Relaxed structures: I4/mmm Sr2TiO4(001) on P63/mmc WS2(0001)

3 cells of Sr2TiO4(001) on 5 of WS2(0001), with [1-10] along [1-100]; the film is strained by −0.1% and −3.8% in the plane and +1.5% along its normal. The learned potential PET-MAD placed the film on the substrate, for up to three pairs of terminations. DFT then relaxed up to 6 Å on each side of the interface, with the rest of the substrate held and the rest of the film rigid, and the same atoms of each slab alone.

The interface (36 O, 40 S, 18 Sr, 9 Ti and 20 W atoms), relaxed in r2SCAN+rVV10:
123
Lattice="0 5.4861 0 -7.9185 -2.7431 0 0 0 56" pbc="T T F"
S -6.334 -1.83 7.346
S -7.917 0.913 7.346
S -4.75 0.913 7.346
S -1.582 0.913 7.346
S -3.166 3.656 7.346
W -4.752 -0.916 8.908
W -6.335 1.827 8.908
W -3.168 1.827 8.908
W -0.001 1.827 8.908
W -1.584 4.57 8.908
S -6.335 -1.829 10.47
S -4.751 0.914 10.47
S -1.584 0.914 10.47
S -3.167 3.657 10.47
S 0 3.657 10.47
S -4.751 -0.914 13.523
S -6.335 1.829 13.523
S -3.167 1.829 13.523
S 0 1.829 13.523
S -1.584 4.572 13.523
W -6.335 -1.829 15.085
W -4.751 0.914 15.085
W -1.584 0.914 15.085
W -3.167 3.657 15.085
W 0 3.657 15.085
S -4.751 -0.914 16.646
S -6.335 1.829 16.646
S -3.167 1.829 16.646
S 0 1.829 16.646
S -1.584 4.572 16.646
S -6.335 -1.829 19.732
S -4.751 0.914 19.732
S -1.584 0.914 19.732
S -3.167 3.657 19.732
S 0 3.657 19.732
W -4.751 -0.914 21.294
W -6.335 1.829 21.294
W -3.167 1.829 21.294
W 0 1.829 21.294
W -1.584 4.572 21.294
S -6.335 -1.829 22.856
S -4.751 0.914 22.856
S -1.584 0.914 22.856
S -3.167 3.657 22.856
S 0 3.657 22.856
S -7.911 -0.923 25.943
S -4.743 -0.919 25.946
S -6.326 1.823 25.945
S -3.16 1.822 25.944
S -1.576 4.562 25.942
W -6.328 -1.833 27.507
W -7.91 0.905 27.506
W -4.743 0.912 27.508
W -1.576 0.904 27.505
W -3.159 3.65 27.508
S -4.743 -0.922 29.07
S -6.331 1.822 29.073
S -3.152 1.821 29.075
S 0 1.821 29.073
S -1.572 4.565 29.072
O -7.171 0.435 31.947
O -1.893 0.454 31.948
O -4.532 3.151 31.943
Sr -7.171 -2.308 32.085
Sr -4.533 0.45 32.083
Sr -1.894 3.168 32.087
O -5.85 -0.937 33.917
O -3.213 -0.938 33.913
Ti -7.172 0.435 33.918
Ti -1.893 0.434 33.918
O -5.853 1.807 33.931
O -3.213 1.806 33.936
O -0.571 1.804 33.929
Ti -4.533 3.178 33.92
O -0.575 4.547 33.92
Sr -7.173 -2.308 35.806
Sr -4.532 0.433 35.806
Sr -1.892 3.178 35.807
O -7.171 0.432 35.944
O -1.893 0.426 35.944
O -4.533 3.184 35.943
O -7.173 -2.312 38.283
O -4.533 0.431 38.283
O -1.894 3.174 38.283
Sr -7.172 0.435 38.425
Sr -1.893 0.435 38.425
Sr -4.532 3.179 38.425
Ti -7.172 -2.309 40.299
O -5.852 -0.94 40.3
O -3.214 -0.939 40.298
Ti -4.532 0.434 40.299
O -5.853 1.804 40.298
O -3.213 1.804 40.3
O -0.574 1.804 40.298
Ti -1.893 3.177 40.299
O -0.573 4.547 40.3
Sr -7.172 0.435 42.171
Sr -1.893 0.435 42.171
Sr -4.533 3.178 42.171
O -7.173 -2.31 42.315
O -4.533 0.433 42.315
O -1.893 3.176 42.315
O -7.174 0.428 44.664
O -1.895 0.428 44.664
O -4.535 3.171 44.664
Sr -7.172 -2.305 44.804
Sr -4.532 0.438 44.804
Sr -1.893 3.181 44.804
O -5.854 -0.941 46.683
O -3.214 -0.941 46.686
Ti -7.172 0.435 46.697
Ti -1.893 0.435 46.697
O -5.853 1.802 46.686
O -3.215 1.802 46.683
O -0.574 1.802 46.686
Ti -4.532 3.178 46.697
O -0.575 4.545 46.683
Sr -7.171 -2.303 48.52
Sr -4.531 0.44 48.52
Sr -1.892 3.183 48.52
O -7.174 0.427 48.664
O -1.895 0.427 48.664
O -4.534 3.17 48.664

The strained slab of I4/mmm Sr2TiO4(001) alone (36 O, 18 Sr and 9 Ti atoms), relaxed in r2SCAN+rVV10:
63
Lattice="0 5.4861 0 -7.9185 -2.7431 0 0 0 30.24" pbc="T T F"
O -7.175 0.428 6.761
O -1.896 0.428 6.761
O -4.536 3.171 6.761
Sr -7.175 -2.31 6.909
Sr -4.535 0.433 6.909
Sr -1.896 3.176 6.909
O -5.856 -0.942 8.741
O -3.216 -0.942 8.741
Ti -7.175 0.431 8.732
Ti -1.896 0.431 8.732
O -5.855 1.801 8.741
O -3.216 1.801 8.741
O -0.576 1.801 8.741
Ti -4.536 3.174 8.732
O -0.577 4.544 8.741
Sr -7.175 -2.311 10.626
Sr -4.536 0.432 10.626
Sr -1.896 3.175 10.626
O -7.175 0.429 10.763
O -1.896 0.429 10.763
O -4.536 3.172 10.763
O -7.175 -2.315 13.104
O -4.536 0.428 13.104
O -1.896 3.171 13.104
Sr -7.175 0.433 13.246
Sr -1.896 0.433 13.246
Sr -4.535 3.176 13.246
Ti -7.175 -2.312 15.119
O -5.855 -0.942 15.12
O -3.216 -0.942 15.119
Ti -4.535 0.431 15.119
O -5.856 1.801 15.119
O -3.215 1.801 15.12
O -0.577 1.801 15.119
Ti -1.896 3.174 15.119
O -0.576 4.544 15.12
Sr -7.175 0.432 16.992
Sr -1.896 0.432 16.992
Sr -4.535 3.175 16.992
O -7.175 -2.313 17.136
O -4.536 0.43 17.136
O -1.896 3.173 17.136
O -7.177 0.425 19.485
O -1.898 0.426 19.485
O -4.537 3.169 19.485
Sr -7.175 -2.308 19.625
Sr -4.535 0.435 19.625
Sr -1.896 3.178 19.625
O -5.857 -0.944 21.504
O -3.217 -0.944 21.506
Ti -7.175 0.432 21.518
Ti -1.896 0.432 21.518
O -5.856 1.799 21.506
O -3.217 1.799 21.504
O -0.577 1.799 21.506
Ti -4.535 3.175 21.518
O -0.578 4.542 21.504
Sr -7.174 -2.306 23.341
Sr -4.534 0.437 23.341
Sr -1.895 3.18 23.341
O -7.177 0.424 23.485
O -1.898 0.424 23.485
O -4.537 3.167 23.485
